Relaxed point defects in Sc2MgC (R-3m)

Each is one defect in a periodic cell, named by the atoms that it adds and removes. Nearby atoms may have rearranged, and its site needn't be the most stable one. Unless it was free, the lattice is the bulk crystal's, which may come from another functional.

O in place of one C atom (C17Mg18OSc36, net moment 5.2 μB), relaxed in r2SCAN:
72
Lattice="-3.3336 3.8493 16.3018 -8.334 -4.8117 16.3018 -1.6668 -0.9623 32.6037" pbc="T T T"
Sc -1.663 -0.96 8.162
Mg -3.323 -1.919 10.806
Mg -1.642 0.954 10.83
Sc -6.663 -3.847 13.791
Sc -5.001 -0.968 13.791
Sc -1.67 -0.964 13.799
Sc -3.333 1.924 13.774
C -5.002 -2.888 14.844
C -3.296 -0.005 14.842
Sc -3.335 -1.925 16.297
Sc -1.71 0.986 16.332
C -6.672 -3.852 17.745
C -5.001 -0.958 17.744
C -1.656 -0.956 17.711
C -3.329 1.921 17.731
Sc -5.001 -2.887 18.8
Sc -3.335 -0.007 18.8
Mg -8.338 -4.814 21.822
Mg -6.668 -1.925 21.825
Mg -3.331 -1.923 21.833
Mg -4.999 0.96 21.826
Sc -8.332 -2.887 24.459
Sc -5.005 -2.889 24.476
Sc -6.667 0.003 24.462
Sc -3.332 0.009 24.482
Mg -6.682 -3.858 27.131
Mg -8.329 -0.967 27.107
Mg -4.998 -0.96 27.096
Mg -1.66 -0.959 27.098
Mg -3.329 1.95 27.132
Sc -8.334 -2.883 30.1
Sc -5.002 -2.888 30.076
Sc -6.673 0.002 30.093
Sc -3.334 0.001 30.076
O -8.334 -4.812 31.11
C -9.979 -1.956 31.144
C -6.691 -1.956 31.144
C -3.335 -1.925 31.138
C -4.986 0.997 31.143
Sc -6.626 -3.825 32.634
Sc -8.335 -0.963 32.599
Sc -4.999 -0.964 32.6
Sc -1.67 -0.964 32.6
Sc -3.335 1.875 32.634
C -8.335 -2.901 34.014
C -5.007 -2.891 34.033
C -6.664 -0.003 34.046
C -3.335 0.006 34.032
Sc -8.336 -4.813 35.093
Sc -9.997 -1.923 35.102
Sc -6.674 -1.922 35.102
Sc -3.335 -1.925 35.1
Sc -5.007 0.965 35.102
Mg -10.005 -3.854 38.125
Mg -6.67 -3.851 38.122
Mg -8.334 -0.963 38.127
Mg -5.001 -0.96 38.127
Sc -8.33 -4.809 40.764
Sc -10 -1.923 40.761
Sc -6.665 -1.926 40.764
Sc -4.991 0.959 40.784
Mg -8.336 -2.88 43.409
Mg -6.664 0.001 43.398
Sc -9.998 -1.927 46.402
C -10.017 -3.815 47.446
C -8.373 -0.967 47.446
Sc -8.335 -2.888 48.901
Sc -6.668 0.002 48.902
C -10.013 -1.919 50.316
Sc -9.997 -3.847 51.404
Sc -8.335 -0.969 51.404
Mg -11.674 -2.888 54.427
